Relaxed surfaces of TeSc4S2 (R-3m)

Miller indices refer to the conventional cell with roughly a = 3.7 Å, c = 36.1 Å. A slab's termination, or an adsorbate's site, needn't be the most stable one. Unless it was free, the lattice is the bulk crystal's, which may come from another functional.

A (01-15) slab (8 S, 16 Sc and 4 Te atoms), relaxed in r2SCAN+rVV10:
28
Lattice="3.7158 0 0 1.8579 13.3054 0 0 0 25.7738" pbc="T T F"
S 1.858 2.555 7.801
Te 3.716 11.998 7.99
Sc 3.716 4.25 8.228
Sc 3.716 0.92 8.41
Sc 1.858 9.861 8.814
S 3.716 8.125 8.933
Sc 1.858 6.492 9.662
Sc 1.858 3.035 10.455
S 3.716 1.327 10.871
Sc 3.716 12.936 11.019
Te 1.858 10.744 11.438
Sc 3.716 8.489 11.536
S 1.858 6.873 12.173
Sc 3.716 5.123 12.385
Sc 3.716 1.696 13.389
S 3.716 13.252 13.6
Sc 1.858 11.636 14.237
Te 3.716 9.382 14.336
Sc 1.858 7.189 14.755
S 3.716 5.493 14.903
Sc 1.858 3.785 15.318
Sc 1.858 0.328 16.112
S 1.858 12 16.841
Sc 3.716 10.264 16.96
Sc 3.716 5.9 17.364
Sc 3.716 2.57 17.545
Te 1.858 8.127 17.784
S 1.858 4.265 17.973

A (01-18) slab (8 S, 16 Sc and 4 Te atoms), relaxed in r2SCAN+rVV10 with the first 14 atoms held:
28
Lattice="3.7158 0 0 0 14.8965 0 0 0 23.3464" pbc="T T F"
Sc 1.858 1.518 10.08
Sc 1.858 12.912 10.237
S 0 14.678 10.169
Te 0 3.774 10.358
S 0 7.767 10.547
Sc 1.858 9.533 10.479
Sc 1.858 6.03 10.636
Sc 0 14.561 12.711
S 1.858 12.824 12.799
Sc 0 11.059 12.867
Te 1.858 1.921 12.988
Sc 0 7.679 13.11
S 1.858 5.913 13.178
Sc 0 4.177 13.266
Te 1.858 5.63 7.287
S 1.858 1.596 7.392
Sc 0 3.356 7.62
S 1.858 9.482 7.783
Sc 0 14.737 7.755
Sc 0 7.764 8.07
Sc 0 11.167 8.293
Sc 1.858 9.424 15.053
Sc 1.858 12.827 15.277
Sc 1.858 5.854 15.592
S 0 11.109 15.564
Sc 1.858 2.338 15.727
S 0 4.099 15.955
Te 0 0.065 16.06

A (0 1 -1 11) slab (10 S, 20 Sc and 5 Te atoms), relaxed in r2SCAN+rVV10:
35
Lattice="3.7158 0 0 1.8579 16.9555 0 0 0 26.1701" pbc="T T F"
S 3.716 7.649 7.497
Sc 1.858 5.916 7.711
Sc 1.858 9.352 7.928
Te 3.716 11.667 7.922
Sc 1.858 13.675 9.03
S 3.716 15.426 9.106
Sc 3.716 0.008 9.986
Sc 3.716 3.47 10.049
S 1.858 5.232 10.09
Sc 3.716 7.017 10.099
Te 1.858 9.248 10.682
Sc 3.716 11.496 11.045
S 1.858 13.181 11.454
Sc 3.716 14.94 11.756
Sc 1.858 1.396 12.24
S 3.716 3.134 12.571
Sc 1.858 4.846 12.573
Te 3.716 7.039 13.085
Sc 1.858 9.232 13.597
S 3.716 10.944 13.599
Sc 1.858 12.682 13.93
Sc 1.858 16.094 14.414
S 1.858 0.897 14.716
Sc 3.716 2.582 15.125
Te 1.858 4.83 15.488
Sc 3.716 7.061 16.071
S 1.858 8.846 16.081
Sc 3.716 10.608 16.121
Sc 3.716 14.07 16.184
Sc 1.858 0.403 17.14
S 1.858 15.607 17.064
Te 3.716 2.411 18.248
Sc 1.858 4.726 18.242
Sc 1.858 8.162 18.459
S 3.716 6.429 18.673
